Relaxed structures from a DFT study of an O vacancy near the interface of orthorhombic Hf0.5Zr0.5O2(100) on amorphous SiO2

They can include metastable forms and reference structures, such as a clean host or a free molecule. Learned potentials proposed many of the starting structures, and made any amorphous part.

A periodic cell (Hf25O173Si37Zr25, charge +1, net moment 1 μB), relaxed in r2SCAN:
260
Lattice="11.3069 0 0 0.0483 11.343 0 0 0 25.8547" pbc="T T T"
O 9.678 8.01 0.047
O 6.722 1.076 0.133
O 2.848 6.029 0.071
O 11.191 10.249 0.056
O 9.309 1.87 0.24
O 0.371 6.829 0.246
O 4.946 7.655 0.224
O 4.884 4.14 0.343
O 7.267 8.856 0.26
O 2.441 10.954 0.37
Zr 9.102 4.14 0.909
Zr 2.393 1.848 0.964
Hf 1.093 5.026 0.957
Hf 3.573 9.368 1.11
Zr 11.293 8.596 1.241
Hf 5.896 2.792 1.317
Zr 4.625 5.846 1.268
Zr 6.835 10.713 1.274
Hf 10.447 0.613 1.434
Hf 8.211 7.407 1.416
O 4.24 1.615 1.748
O 8.792 10.755 1.737
O 10.907 3.72 1.786
O 6.572 6.207 1.838
O 1.882 8.46 1.853
O 0.926 1.096 2.441
O 7.668 3.336 2.373
O 2.004 3.417 2.421
O 5.311 10.098 2.392
O 3.134 5.593 2.587
O 8.88 5.62 2.563
O 9.887 7.938 2.584
O 6.471 1.042 2.719
O 4.161 7.921 2.667
O 11.023 10.249 2.7
O 5.258 4.067 2.949
O 0.662 6.174 2.882
O 7.472 8.693 2.963
O 3.007 10.736 2.997
O 9.775 1.649 3.079
Zr 4.6 0.532 3.623
Zr 0.242 2.869 3.606
Zr 7.045 5.13 3.635
Zr 2.421 7.348 3.622
Zr 9.261 9.709 3.746
Hf 7.939 1.831 4.003
Hf 3.411 4.098 3.99
Hf 10.286 6.317 4.022
Hf 5.648 8.602 3.971
Hf 1.256 10.899 3.985
O 3.48 2.011 4.416
O 10.322 4.257 4.489
O 5.819 6.543 4.457
O 1.239 8.81 4.481
O 8.085 11.125 4.51
O 0.499 1.3 5.017
O 7.287 3.569 5.025
O 5.058 10.354 5.019
O 2.751 5.827 5.088
O 9.563 8.109 5.073
O 1.666 3.577 5.205
O 8.462 5.845 5.216
O 6.171 1.313 5.301
O 3.94 8.092 5.27
O 10.719 10.397 5.283
O 9.161 2.026 5.74
O 4.677 4.268 5.681
O 0.188 6.54 5.697
O 6.963 8.829 5.671
O 2.477 11.098 5.698
Zr 2.3 1.827 6.28
Zr 9.101 4.093 6.3
Zr 4.567 6.352 6.286
Zr 0.071 8.649 6.287
Zr 6.849 10.914 6.291
Hf 10.362 0.65 6.624
Hf 5.848 2.894 6.643
Hf 8.116 7.444 6.605
Hf 3.645 9.696 6.618
Hf 1.356 5.147 6.652
O 4.144 1.74 7.13
O 10.943 3.99 7.146
O 6.419 6.257 7.105
O 1.923 8.561 7.12
O 8.681 10.837 7.166
O 0.829 1.151 7.602
O 5.404 10.241 7.646
O 7.617 3.449 7.697
O 3.131 5.683 7.683
O 9.893 7.967 7.656
O 6.531 1.176 7.949
O 1.996 3.415 7.903
O 8.763 5.713 7.853
O 4.273 8.001 7.889
O 11.038 10.239 7.856
O 0.742 6.272 8.343
O 7.513 8.579 8.344
O 9.758 1.76 8.416
O 5.229 3.987 8.392
O 3.051 10.816 8.366
Zr 4.735 0.653 8.947
Zr 6.925 5.232 8.912
Zr 2.498 7.456 8.886
Zr 9.219 9.755 8.906
Zr 0.194 2.898 8.961
Hf 10.201 6.441 9.191
Hf 1.224 10.857 9.188
Hf 7.93 1.924 9.332
Hf 5.699 8.725 9.305
Hf 3.412 4.045 9.352
O 5.702 6.637 9.706
O 1.183 8.769 9.658
O 10.268 4.368 9.792
O 3.519 1.985 9.872
O 8.246 11.271 9.96
O 0.617 1.249 10.139
O 2.749 5.876 10.273
O 9.596 8.175 10.269
O 5.174 10.48 10.255
O 7.296 3.697 10.381
O 8.403 5.99 10.44
O 10.702 10.406 10.416
O 6.172 1.458 10.615
O 1.586 3.628 10.572
O 3.894 8.252 10.612
O 4.665 4.346 11.042
O 11.33 6.586 11.014
O 7.016 8.935 10.996
O 2.238 10.758 11.12
O 9.162 2.201 11.151
Zr 9.029 4.27 11.478
Zr 4.474 6.455 11.473
Zr 0.153 8.695 11.464
Zr 2.232 1.562 11.556
Hf 10.018 0.437 11.727
Zr 6.745 10.962 11.68
Hf 1.276 5.322 11.812
Hf 8.243 7.56 11.875
Hf 5.837 3.014 12.04
O 6.409 6.396 12.202
O 10.921 4.027 12.409
O 1.817 8.252 12.392
Hf 3.321 9.569 12.386
O 8.475 11.109 12.612
O 0.239 1.476 12.731
O 3.025 5.834 12.865
O 9.923 8.152 12.937
O 3.422 0.769 13.049
O 6.044 1.237 13.131
O 8.786 5.757 13.072
O 5.219 10.309 13.14
O 10.974 10.332 13.057
O 1.983 3.282 13.235
O 7.396 3.764 13.172
Si 0.368 2.946 13.298
O 4.621 7.737 13.266
O 4.588 3.411 13.627
Si 6.115 7.248 13.622
O 7.333 8.262 13.619
Si 4.81 0.423 13.813
O 0.804 5.829 13.798
Si 7.718 5.078 14.102
Si 10.347 9.236 14.074
Si 2.28 6.12 14.341
O 2.694 9.855 14.343
Si 3.209 3.517 14.389
O 6.471 5.997 14.656
O 11.214 3.015 14.812
O 0.283 8.704 14.96
O 2.891 4.877 15.201
O 2.489 7.399 15.308
Si 1.855 8.891 15.278
O 9.235 9.478 15.258
O 4.775 0.59 15.453
O 2.921 2.368 15.512
O 8.507 4.697 15.51
Si 10.906 2.803 16.293
Si 4.137 1.767 16.381
O 9.447 7.04 16.385
O 9.688 1.805 16.59
O 5.223 2.98 16.612
Si 9.172 8.644 16.638
Si 9.221 5.483 16.706
O 1.729 9.478 16.877
O 10.543 4.397 16.995
O 7.764 8.904 17.432
O 0.698 2.658 17.482
O 10.406 9.145 17.611
O 7.619 2.844 17.665
Si 0.528 9.817 17.848
O 3.623 1.38 17.895
Si 6.115 3.376 17.886
Si 8.87 1.936 18.004
O 6.187 4.965 18.224
O 8.725 5.38 18.225
O 0.298 0.021 18.411
Si 11.12 3.606 18.474
O 8.503 0.515 18.627
Si 7.085 8.73 18.912
O 9.877 2.756 19.041
Si 7.388 5.638 19.101
O 5.564 2.569 19.167
O 5.486 8.934 19.197
O 7.332 7.209 19.336
Si 4.18 1.764 19.384
O 0.61 4.488 19.45
O 0.866 9.451 19.562
O 1.434 6.944 19.663
O 7.818 9.743 19.945
Si 0.261 11.021 20.013
Si 8.557 11.154 20.091
O 4.519 0.401 20.154
O 3.266 2.646 20.422
O 7.552 4.937 20.525
Si 1.243 5.545 20.47
Si 1.645 8.295 20.508
O 3.164 8.768 20.539
O 10.086 10.858 20.539
Si 4.793 8.741 20.672
O 2.686 5.102 20.948
O 1.118 0.381 21.087
O 7.91 0.831 21.159
O 5.123 4.3 21.231
O 5.265 7.378 21.385
Si 3.601 3.882 21.467
Si 4.679 0.083 21.742
O 0.201 5.737 21.667
O 5.222 9.899 21.713
Si 6.614 4.539 21.784
O 0.8 8.246 21.878
O 7.256 3.175 22.323
Si 7.241 1.578 22.425
O 3.273 0.243 22.46
O 5.719 1.053 22.493
Si 1.728 0.609 22.607
Si 0.382 6.904 22.797
O 6.536 5.707 22.895
Si 5.524 6.978 22.952
O 1.439 2.119 23.084
O 3.373 3.69 23.051
O 1.653 6.579 23.682
O 4.129 6.667 23.665
O 10.357 6.922 23.675
O 1.154 10.913 23.672
O 8.089 1.269 23.764
O 6.221 8.197 23.77
Si 2.498 2.855 24.146
Si 2.869 7.057 24.656
O 3.291 1.725 24.946
O 2.746 8.58 25.144
Si 7.933 1.881 25.251
Si 10.182 6.495 25.27
Si 5.887 8.686 25.269
Si 1.12 11.094 25.28
O 1.843 3.601 25.465
O 10.687 4.856 25.48
O 7.456 3.398 25.552
O 5.221 10.12 25.62
O 0.571 1.229 25.759
O 8.627 5.928 25.789

A periodic cell (Hf25O173Si37Zr25), relaxed in r2SCAN:
260
Lattice="11.3069 0 0 0.0483 11.343 0 0 0 25.8547" pbc="T T T"
O 9.684 7.988 0
O 11.188 10.269 0.034
O 6.726 1.067 0.163
O 2.873 6.006 0.162
O 4.944 7.648 0.224
O 7.262 8.838 0.248
O 9.303 1.883 0.287
O 0.342 6.777 0.312
O 4.868 4.11 0.406
O 2.447 10.919 0.378
Zr 9.111 4.12 0.947
Hf 1.091 4.97 0.943
Zr 2.421 1.843 0.951
Hf 3.555 9.294 1.057
Zr 11.293 8.602 1.187
Zr 4.642 5.838 1.295
Zr 6.831 10.69 1.273
Hf 10.464 0.61 1.436
Hf 5.907 2.775 1.364
Hf 8.229 7.396 1.395
O 8.797 10.736 1.736
O 4.25 1.588 1.776
O 10.916 3.681 1.823
O 6.596 6.189 1.851
O 1.861 8.439 1.876
O 7.689 3.317 2.432
O 2.027 3.411 2.439
O 5.317 10.081 2.404
O 0.938 1.087 2.459
O 8.897 5.607 2.58
O 9.91 7.923 2.555
O 6.481 1.019 2.747
O 3.208 5.583 2.666
O 4.162 7.912 2.653
O 11.037 10.233 2.684
O 0.701 6.12 2.931
O 5.288 4.024 3.008
O 7.482 8.673 2.96
O 3.01 10.716 3.029
O 9.785 1.615 3.11
Zr 4.594 0.505 3.622
Zr 0.261 2.852 3.618
Zr 2.424 7.328 3.62
Zr 7.061 5.113 3.651
Zr 9.269 9.695 3.721
Hf 7.946 1.813 4.022
Hf 3.428 4.078 4.023
Hf 10.308 6.298 4.013
Hf 5.649 8.589 3.96
Hf 1.256 10.883 3.981
O 3.49 1.986 4.453
O 10.329 4.237 4.514
O 5.82 6.529 4.464
O 1.238 8.791 4.493
O 8.09 11.099 4.524
O 0.505 1.282 5.031
O 5.066 10.336 5.034
O 7.293 3.557 5.066
O 2.752 5.813 5.129
O 9.57 8.09 5.054
O 1.677 3.555 5.236
O 8.47 5.828 5.22
O 6.182 1.296 5.34
O 3.94 8.082 5.256
O 10.712 10.383 5.272
O 4.682 4.25 5.721
O 0.184 6.518 5.718
O 6.962 8.808 5.671
O 2.475 11.08 5.714
O 9.164 2.016 5.761
Zr 2.308 1.8 6.291
Zr 9.105 4.083 6.305
Zr 4.576 6.347 6.286
Zr 0.074 8.63 6.273
Zr 6.853 10.89 6.293
Hf 10.364 0.633 6.612
Hf 8.124 7.425 6.593
Hf 3.652 9.679 6.614
Hf 5.859 2.88 6.671
Hf 1.365 5.133 6.663
O 6.434 6.226 7.108
O 1.928 8.556 7.127
O 4.141 1.735 7.183
O 10.947 3.977 7.17
O 8.68 10.833 7.173
O 0.823 1.128 7.596
O 9.892 7.953 7.643
O 7.623 3.436 7.735
O 3.147 5.655 7.704
O 5.407 10.234 7.67
O 11.034 10.218 7.829
O 1.99 3.395 7.948
O 8.784 5.688 7.852
O 4.281 7.979 7.859
O 6.53 1.161 7.992
O 0.751 6.264 8.349
O 7.513 8.563 8.324
O 9.76 1.76 8.429
O 5.237 3.957 8.433
O 3.064 10.818 8.368
Zr 6.942 5.226 8.927
Zr 2.504 7.432 8.886
Zr 9.217 9.743 8.892
Zr 4.746 0.646 8.975
Zr 0.171 2.891 8.962
Hf 1.218 10.832 9.14
Hf 10.211 6.425 9.191
Hf 5.699 8.712 9.289
Hf 7.927 1.944 9.368
Hf 3.419 4.053 9.356
O 1.204 8.771 9.647
O 5.693 6.617 9.687
O 10.316 4.362 9.854
O 3.524 1.986 9.966
O 8.291 11.292 9.977
O 0.628 1.218 10.098
O 9.608 8.159 10.231
O 2.712 5.83 10.276
O 5.13 10.463 10.28
O 7.297 3.719 10.445
O 8.411 5.985 10.411
O 10.716 10.386 10.371
O 3.887 8.205 10.53
O 6.181 1.467 10.649
O 1.592 3.552 10.658
O 7.027 8.974 10.928
O 11.306 6.548 11.043
O 4.648 4.307 11.068
O 2.277 10.864 11.101
O 9.165 2.225 11.159
Zr 2.184 1.579 11.508
Zr 9.049 4.293 11.53
Zr 4.442 6.41 11.463
Zr 0.146 8.674 11.455
Hf 10.001 0.429 11.664
Zr 6.749 10.982 11.696
Hf 8.233 7.577 11.825
Hf 1.216 5.266 11.907
Hf 5.905 3.078 12.149
O 6.381 6.401 12.16
Hf 3.388 9.536 12.25
O 1.85 8.259 12.275
O 0.301 1.495 12.575
O 10.838 3.979 12.636
O 8.472 11.135 12.604
O 2.988 5.853 12.863
O 9.877 8.219 12.87
O 3.5 1.068 12.953
O 8.78 5.848 13.007
O 10.969 10.374 12.965
O 5.166 10.426 13.094
O 6.103 1.303 13.17
O 4.616 7.783 13.179
O 1.885 3.324 13.318
O 7.453 3.85 13.269
Si 0.294 2.828 13.474
O 7.286 8.337 13.511
O 4.539 3.494 13.614
Si 6.108 7.282 13.568
Si 4.795 0.541 13.789
O 0.784 5.924 13.808
Si 10.306 9.309 14.01
O 2.683 9.947 14.082
Si 7.819 5.206 14.171
Si 3.163 3.582 14.419
Si 2.263 6.207 14.355
O 6.493 6.081 14.63
O 0.288 8.754 14.797
O 11.133 2.421 14.916
Si 1.853 9.046 15.116
O 9.183 9.618 15.129
O 2.883 4.966 15.208
O 2.519 7.555 15.2
O 4.745 0.691 15.415
O 2.871 2.406 15.503
O 8.706 5.052 15.509
Si 11.148 1.563 16.31
Si 4.117 1.863 16.375
O 5.085 3.173 16.534
O 9.589 7.4 16.505
O 1.757 9.852 16.54
O 9.548 1.479 16.639
Si 9.245 8.992 16.642
Si 9.458 5.803 16.747
O 10.837 4.995 17.027
Si 0.511 10.739 17.097
O 0.582 2.598 17.335
O 7.532 3.06 17.281
O 10.47 9.811 17.347
O 7.82 9.168 17.446
Si 6.083 3.583 17.74
O 3.696 1.419 17.88
Si 8.715 2.14 17.851
Si 11.106 3.789 18.099
O 6.154 5.159 18.136
O 8.695 5.591 18.143
O 0.878 0.025 18.542
O 8.042 0.954 18.706
O 9.749 3.082 18.682
Si 7.093 8.92 18.907
O 5.598 2.758 19.044
Si 7.378 5.814 19.015
O 5.475 9.057 19.18
Si 4.286 1.861 19.344
O 0.668 4.329 19.326
O 7.332 7.386 19.308
O 1.284 6.901 19.681
O 7.794 9.959 19.929
Si 8.446 0.066 19.988
Si 0.323 10.95 19.98
O 10.072 11.254 20.046
O 4.742 0.541 20.134
O 0.549 9.371 20.072
O 3.321 2.666 20.386
O 7.493 5.061 20.433
Si 1.164 5.433 20.361
O 3.088 8.734 20.401
Si 1.552 8.236 20.566
Si 4.695 8.793 20.603
O 2.632 5.096 20.919
O 0.964 0.432 21.166
O 5.089 4.379 21.2
O 8.008 0.875 21.291
O 5.193 7.439 21.347
Si 3.58 3.913 21.425
Si 4.698 0.163 21.713
Si 6.593 4.618 21.698
O 0.184 5.522 21.654
O 5.072 9.935 21.695
O 1.086 7.936 22.095
O 7.22 3.253 22.268
O 3.265 0.42 22.353
Si 7.244 1.657 22.44
Si 1.696 0.652 22.569
O 5.752 1.051 22.556
O 6.51 5.771 22.838
Si 0.46 6.617 22.824
Si 5.468 7.016 22.891
O 3.388 3.67 23.024
O 1.403 2.134 23.154
O 4.093 6.667 23.653
O 10.407 6.772 23.678
O 6.171 8.218 23.744
O 1.245 10.917 23.682
O 8.093 1.397 23.797
O 1.618 6.197 23.856
Si 2.519 2.853 24.128
Si 2.828 6.938 24.662
O 3.316 1.732 24.962
O 2.661 8.47 25.155
Si 5.88 8.676 25.249
Si 7.923 1.905 25.293
Si 10.192 6.443 25.267
Si 1.141 11.1 25.267
O 1.877 3.587 25.482
O 10.685 4.793 25.519
O 7.431 3.408 25.647
O 5.207 10.102 25.63
O 0.592 1.226 25.785
O 8.641 5.898 25.811

A periodic cell (Hf25O173Si37Zr25, charge +1, net moment 1 μB), relaxed in r2SCAN:
260
Lattice="11.3069 0 0 0.0483 11.343 0 0 0 25.8547" pbc="T T T"
O 9.687 8.007 0.009
O 2.851 6.038 0.062
O 11.195 10.268 0.059
O 6.725 1.093 0.152
O 0.375 6.826 0.231
O 4.952 7.682 0.231
O 9.307 1.898 0.269
O 7.274 8.869 0.255
O 4.868 4.14 0.373
O 2.452 10.961 0.37
Zr 2.405 1.867 0.947
Zr 9.107 4.15 0.923
Hf 1.098 5.024 0.933
Hf 3.574 9.353 1.074
Zr 11.292 8.599 1.215
Hf 5.9 2.802 1.339
Zr 4.621 5.865 1.258
Zr 6.831 10.721 1.271
Hf 10.453 0.626 1.437
Hf 8.217 7.413 1.393
O 8.791 10.768 1.743
O 4.239 1.623 1.764
O 10.914 3.732 1.802
O 6.576 6.211 1.836
O 1.879 8.471 1.848
O 0.927 1.11 2.449
O 7.673 3.347 2.402
O 2.013 3.428 2.43
O 5.306 10.11 2.389
O 3.149 5.606 2.595
O 8.882 5.632 2.57
O 9.886 7.95 2.562
O 6.471 1.051 2.738
O 4.16 7.934 2.665
O 11.027 10.254 2.699
O 0.668 6.193 2.888
O 5.265 4.067 2.98
O 7.471 8.7 2.96
O 3.003 10.749 3.021
O 9.779 1.658 3.095
Zr 4.589 0.541 3.622
Zr 0.247 2.88 3.607
Zr 7.044 5.143 3.638
Zr 2.417 7.36 3.612
Zr 9.257 9.721 3.731
Hf 7.939 1.844 4.012
Hf 3.415 4.11 3.997
Hf 10.289 6.329 4.014
Hf 5.645 8.617 3.965
Hf 1.25 10.912 3.985
O 3.486 2.024 4.445
O 10.327 4.272 4.504
O 5.815 6.558 4.464
O 1.241 8.821 4.491
O 8.088 11.135 4.522
O 0.499 1.312 5.028
O 7.287 3.585 5.046
O 5.061 10.367 5.024
O 2.751 5.841 5.095
O 9.566 8.117 5.062
O 1.669 3.589 5.228
O 8.461 5.858 5.222
O 6.171 1.327 5.331
O 3.939 8.111 5.277
O 10.712 10.408 5.286
O 4.675 4.282 5.705
O 0.187 6.55 5.706
O 6.963 8.841 5.674
O 2.474 11.114 5.717
O 9.162 2.046 5.756
Zr 2.297 1.836 6.288
Zr 9.099 4.111 6.302
Zr 4.568 6.369 6.285
Zr 0.069 8.658 6.281
Zr 6.847 10.922 6.293
Hf 10.359 0.663 6.619
Hf 8.117 7.456 6.6
Hf 3.645 9.71 6.621
Hf 5.848 2.911 6.66
Hf 1.356 5.163 6.658
O 6.419 6.269 7.116
O 1.916 8.595 7.143
O 4.13 1.77 7.185
O 10.944 4.007 7.166
O 8.675 10.863 7.181
O 0.819 1.161 7.608
O 7.614 3.467 7.718
O 3.132 5.693 7.694
O 9.885 7.986 7.656
O 5.395 10.267 7.655
O 1.989 3.426 7.949
O 8.77 5.724 7.86
O 4.265 8.018 7.896
O 11.03 10.249 7.855
O 6.525 1.192 7.981
O 0.741 6.302 8.35
O 7.506 8.597 8.344
O 9.761 1.785 8.433
O 5.226 3.99 8.425
O 3.054 10.85 8.393
Zr 6.93 5.256 8.926
Zr 2.492 7.467 8.898
Zr 9.21 9.775 8.907
Zr 4.742 0.676 8.968
Zr 0.173 2.92 8.965
Hf 10.2 6.462 9.199
Hf 1.212 10.857 9.168
Hf 5.697 8.736 9.307
Hf 7.927 1.959 9.354
Hf 3.415 4.081 9.364
O 5.683 6.645 9.707
O 1.203 8.802 9.687
O 10.302 4.396 9.83
O 3.53 2.004 10.017
O 8.267 11.306 9.984
O 0.638 1.249 10.133
O 5.175 10.501 10.247
O 2.725 5.869 10.277
O 9.595 8.197 10.268
O 7.298 3.734 10.412
O 8.403 6.017 10.435
O 10.704 10.427 10.41
O 6.183 1.49 10.637
O 1.597 3.588 10.645
O 3.88 8.258 10.618
O 11.313 6.598 11.037
O 7.012 8.969 10.981
O 4.655 4.339 11.065
O 9.16 2.238 11.16
O 2.245 10.855 11.169
Zr 2.177 1.586 11.539
Zr 9.036 4.313 11.512
Zr 4.457 6.449 11.486
Zr 0.121 8.712 11.479
Hf 9.989 0.457 11.717
Zr 6.739 10.988 11.688
Hf 1.23 5.312 11.867
Hf 8.232 7.592 11.881
Hf 5.896 3.064 12.098
O 6.389 6.421 12.193
O 1.792 8.278 12.387
Hf 3.32 9.539 12.382
O 10.874 4.037 12.514
O 8.462 11.131 12.621
O 0.262 1.528 12.66
O 2.991 5.862 12.865
O 9.892 8.225 12.94
O 3.45 0.984 13.007
O 10.971 10.386 13.032
O 6.068 1.281 13.147
O 8.781 5.826 13.05
O 5.158 10.388 13.1
O 7.441 3.82 13.213
O 1.918 3.304 13.282
O 4.61 7.762 13.262
Si 0.293 2.938 13.43
O 4.55 3.449 13.589
Si 6.11 7.265 13.624
O 7.298 8.312 13.594
Si 4.79 0.501 13.796
O 0.786 5.868 13.813
Si 10.327 9.318 14.077
Si 7.794 5.137 14.165
O 2.687 9.899 14.306
Si 3.185 3.537 14.398
Si 2.262 6.148 14.361
O 6.495 6.03 14.655
O 11.089 2.815 14.914
O 0.274 8.768 14.931
O 2.902 4.909 15.199
O 9.217 9.62 15.229
O 2.486 7.453 15.28
Si 1.843 8.944 15.264
O 4.75 0.606 15.426
O 2.917 2.374 15.502
O 8.634 4.824 15.517
Si 0.013 1.764 16.149
O 9.383 7.215 16.329
Si 4.138 1.786 16.379
O 9.787 1.394 16.579
O 5.199 3.012 16.561
Si 9.129 8.787 16.62
Si 9.4 5.638 16.697
O 1.734 9.506 16.857
O 10.844 4.953 16.989
O 0.748 2.653 17.299
O 7.64 2.755 17.381
O 7.724 9.06 17.413
O 10.382 9.282 17.575
Si 8.94 1.944 17.846
Si 6.2 3.349 17.782
Si 0.536 9.859 17.835
O 3.669 1.372 17.889
Si 11.19 3.782 18.073
O 6.248 4.928 18.152
O 8.747 5.473 18.159
O 0.388 0.054 18.434
O 8.5 0.657 18.706
O 9.9 2.969 18.667
Si 7.06 8.8 18.891
Si 7.415 5.677 19.016
O 5.669 2.546 19.087
O 7.272 7.254 19.231
O 5.463 9.002 19.202
O 0.709 4.345 19.315
Si 4.271 1.778 19.359
O 0.852 9.427 19.536
O 1.393 6.89 19.584
O 7.814 9.793 19.933
Si 0.286 11.013 20.02
Si 8.574 11.199 20.093
O 4.601 0.424 20.156
Si 1.221 5.442 20.338
O 3.348 2.651 20.387
Si 1.619 8.225 20.445
O 7.559 5.013 20.471
O 3.137 8.716 20.504
O 10.105 10.857 20.517
Si 4.763 8.753 20.661
O 2.677 5.098 20.903
O 1.142 0.35 21.106
O 7.962 0.809 21.237
O 5.136 4.345 21.193
Si 3.619 3.906 21.42
O 5.267 7.397 21.371
O 0.211 5.648 21.585
Si 4.704 0.107 21.746
Si 6.636 4.578 21.72
O 5.156 9.896 21.737
O 0.79 8.163 21.828
O 7.265 3.204 22.264
Si 7.259 1.612 22.428
O 3.301 0.314 22.463
O 5.749 1.054 22.52
Si 1.746 0.619 22.607
Si 0.389 6.805 22.72
O 6.551 5.721 22.866
Si 5.534 6.985 22.927
O 3.387 3.692 23.013
O 1.437 2.122 23.101
O 10.377 6.843 23.635
O 1.652 6.528 23.652
O 4.145 6.674 23.663
O 1.188 10.916 23.681
O 8.099 1.343 23.785
O 6.232 8.197 23.765
Si 2.517 2.873 24.12
Si 2.856 7.041 24.619
O 3.31 1.757 24.952
O 2.734 8.563 25.13
Si 10.192 6.484 25.238
Si 7.93 1.911 25.273
Si 5.896 8.698 25.253
Si 1.13 11.106 25.28
O 1.853 3.617 25.45
O 10.689 4.844 25.49
O 7.442 3.421 25.598
O 5.229 10.132 25.611
O 0.579 1.239 25.768
O 8.637 5.928 25.788
